Relaxed point defects in IrSiSe (P21/c)

Each is one defect in a periodic cell, named by the atoms that it adds and removes. Nearby atoms may have rearranged, and its site needn't be the most stable one. Unless it was free, the lattice is the bulk crystal's, which may come from another functional.

One interstitial H atom (HIr24Se24Si24, charge +1), loosely relaxed in r2SCAN:
73
Lattice="1.4457 0 11.3207 8.3856 -6.0577 -5.6605 8.3856 6.0577 -5.6605" pbc="T T T"
Si 11.236 0.843 -7.5
Ir 13.423 -0.059 -7.328
Ir 10.538 -3.079 -6.859
Ir 10.558 2.965 -6.831
Si 12.739 -2.186 -6.677
Se 9.655 -0.687 -6.457
Se 15.727 -0.709 -6.446
Se 13.165 0.694 -4.886
Si 9.981 -3.701 -4.714
Si 10.084 2.196 -4.67
Ir 12.238 -2.957 -4.507
Ir 12.279 3.069 -4.501
Ir 9.388 0.08 -4.003
Ir 15.47 0.062 -3.999
Si 11.579 -0.828 -3.837
Se 8.463 -2.293 -3.594
Se 8.503 3.751 -3.624
Se 5.932 -3.73 -2.054
Se 5.934 2.333 -2.054
Se 12.012 -3.725 -2.045
Se 12.013 2.313 -2.05
Si 8.924 -5.232 -1.784
Si 2.851 0.845 -1.838
Si 8.922 0.842 -1.828
Si 14.995 0.835 -1.83
Ir 5.037 -0.063 -1.666
Ir 11.109 -0.063 -1.669
Ir 17.189 -0.06 -1.664
Ir 8.242 -3.102 -1.163
Ir 8.241 2.968 -1.167
Si 4.362 -2.194 -1.009
Si 10.433 -2.187 -1.005
Si 10.438 3.849 -0.999
Se 1.28 -0.699 -0.794
Se 7.344 -0.703 -0.786
Se 13.419 -0.703 -0.789
Se 4.777 0.695 0.778
Se 10.847 0.706 0.777
Se 16.922 0.713 0.782
Si 7.769 -3.87 1.005
Si 7.765 2.19 0.998
Si 13.833 2.195 0.998
Ir 9.955 -2.959 1.154
Ir 9.953 3.094 1.163
H 2.365 0.969 1.622
Ir 1.057 0.069 1.666
Ir 7.083 0.063 1.656
Ir 13.156 0.068 1.655
Si 9.273 -0.833 1.821
Si 15.337 -0.833 1.825
Si 9.271 5.218 1.828
Si 3.261 -0.902 1.871
Se 6.201 -2.334 2.046
Se 12.264 -2.322 2.031
Se 6.18 3.729 2.035
Se 12.261 3.734 2.043
Se 9.684 -3.724 3.594
Se 9.693 2.331 3.608
Si 6.61 0.841 3.824
Ir 2.734 -0.08 4.009
Ir 8.796 -0.058 3.99
Ir 5.928 -3.097 4.494
Ir 5.929 2.965 4.489
Si 8.112 -2.183 4.648
Si 8.117 3.871 4.646
Se 5.038 -0.704 4.88
Se 2.462 0.705 6.444
Se 8.53 0.715 6.433
Si 5.454 2.193 6.655
Ir 7.639 -2.954 6.817
Ir 7.639 3.108 6.816
Ir 4.77 0.066 7.318
Si 6.955 -0.828 7.482

One interstitial H atom (HIr24Se24Si24, charge -1), loosely relaxed in r2SCAN:
73
Lattice="1.4457 0 11.3207 8.3856 -6.0577 -5.6605 8.3856 6.0577 -5.6605" pbc="T T T"
Si 11.249 0.814 -7.461
Ir 13.445 -0.078 -7.333
Ir 10.569 -3.115 -6.833
Si 12.758 -2.206 -6.674
Ir 10.584 2.927 -6.747
Se 9.677 -0.729 -6.44
Se 15.743 -0.723 -6.449
Se 13.172 0.693 -4.892
Si 10.094 -3.884 -4.667
Si 10.075 2.168 -4.643
Ir 12.276 -2.97 -4.508
Ir 12.292 3.079 -4.507
Ir 9.413 0.038 -3.988
Ir 15.465 0.053 -3.998
Si 11.604 -0.848 -3.836
Se 8.54 -2.35 -3.603
Se 8.519 3.718 -3.62
Se 5.97 -3.747 -2.053
Se 5.946 2.321 -2.064
Se 12.025 2.309 -2.078
Se 12.023 -3.74 -2.049
Si 8.938 -5.242 -1.834
Si 2.892 0.825 -1.83
Si 8.934 0.82 -1.828
Si 15.014 0.826 -1.828
Ir 5.087 -0.062 -1.66
Ir 11.129 -0.081 -1.665
Ir 17.203 -0.087 -1.681
Ir 8.264 -3.119 -1.161
Ir 8.231 2.94 -1.194
Si 4.374 -2.203 -1.054
Si 10.457 3.85 -1.065
Si 10.451 -2.208 -1.001
Se 1.301 -0.724 -0.787
Se 7.37 -0.723 -0.779
Se 13.438 -0.708 -0.777
H 11.3 3.653 0.296
Se 4.787 0.687 0.774
Se 10.836 0.692 0.775
Se 16.943 0.69 0.763
Si 7.775 -3.884 1.004
Si 7.721 2.169 1.011
Si 13.89 2.2 1.045
Ir 9.82 3.042 1.089
Ir 9.965 -2.984 1.161
Ir 1.028 0.051 1.65
Ir 7.074 0.033 1.661
Ir 13.17 0.066 1.671
Si 3.218 -0.856 1.811
Si 9.276 -0.857 1.814
Si 15.359 -0.842 1.816
Si 9.259 5.172 1.805
Se 12.274 -2.335 2.037
Se 6.171 3.722 2.039
Se 6.203 -2.353 2.051
Se 12.517 3.735 2.234
Se 9.709 -3.748 3.601
Se 9.772 2.338 3.57
Si 6.628 0.824 3.825
Ir 2.741 -0.062 3.97
Ir 8.821 -0.069 3.981
Ir 5.944 -3.11 4.512
Ir 5.954 2.956 4.484
Si 8.137 -2.196 4.648
Si 8.159 3.835 4.629
Se 5.05 -0.712 4.879
Se 2.473 0.653 6.446
Se 8.572 0.705 6.427
Si 5.477 2.188 6.647
Ir 7.712 -2.968 6.806
Ir 7.664 3.096 6.803
Ir 4.847 0.054 7.327
Si 7.023 -0.84 7.488

One interstitial H atom (HIr24Se24Si24, atomic moments summing to 0.8 μB), loosely relaxed in r2SCAN:
73
Lattice="1.4457 0 11.3207 8.3856 -6.0577 -5.6605 8.3856 6.0577 -5.6605" pbc="T T T"
Si 11.257 0.818 -7.47
Ir 13.449 -0.077 -7.325
Ir 10.574 -3.108 -6.827
Ir 10.58 2.937 -6.779
Si 12.762 -2.202 -6.665
Se 9.679 -0.722 -6.44
Se 15.756 -0.714 -6.444
Se 13.182 0.692 -4.885
Si 10.096 -3.875 -4.663
Si 10.09 2.17 -4.648
Ir 12.285 -2.971 -4.5
Ir 12.294 3.084 -4.511
Ir 9.415 0.044 -3.99
Ir 15.486 0.051 -3.999
Si 11.605 -0.848 -3.835
Se 8.525 -2.342 -3.611
Se 8.52 3.72 -3.62
Se 5.959 -3.744 -2.051
Se 12.026 2.304 -2.098
Se 12.028 -3.737 -2.049
Se 5.955 2.318 -2.047
Si 8.939 -5.228 -1.838
Si 2.879 0.827 -1.828
Si 8.94 0.816 -1.824
Si 15.015 0.826 -1.828
Ir 5.072 -0.068 -1.663
Ir 11.132 -0.078 -1.662
Ir 17.206 -0.078 -1.669
Ir 8.262 -3.109 -1.164
Ir 8.262 2.948 -1.169
Si 10.433 3.865 -1.145
Si 4.38 -2.201 -1.024
Si 10.451 -2.205 -1.001
Se 1.297 -0.717 -0.781
Se 7.367 -0.718 -0.78
Se 13.441 -0.713 -0.779
H 11.294 3.477 0.164
Se 4.797 0.696 0.776
Se 10.86 0.675 0.787
Se 16.937 0.692 0.775
Si 7.782 -3.879 1.002
Si 7.766 2.174 1.01
Si 13.868 2.184 1.02
Ir 9.944 3.064 1.15
Ir 9.971 -2.978 1.163
Ir 7.097 0.046 1.662
Ir 1.029 0.058 1.651
Ir 13.172 0.056 1.67
Si 9.283 -0.858 1.828
Si 3.224 -0.842 1.802
Si 15.361 -0.847 1.824
Si 9.29 5.208 1.82
Se 6.207 -2.341 2.045
Se 12.28 -2.34 2.045
Se 6.202 3.722 2.047
Se 12.359 3.73 2.157
Se 9.711 -3.744 3.61
Se 9.731 2.319 3.613
Si 6.626 0.821 3.832
Ir 2.745 -0.058 3.966
Ir 8.815 -0.076 3.995
Ir 5.934 -3.109 4.503
Ir 5.95 2.951 4.495
Si 8.13 -2.203 4.656
Si 8.141 3.853 4.651
Se 5.044 -0.716 4.875
Se 2.479 0.68 6.432
Se 8.56 0.695 6.439
Si 5.473 2.181 6.658
Ir 7.673 -2.972 6.819
Ir 7.662 3.087 6.819
Ir 4.806 0.051 7.325
Si 6.993 -0.845 7.487
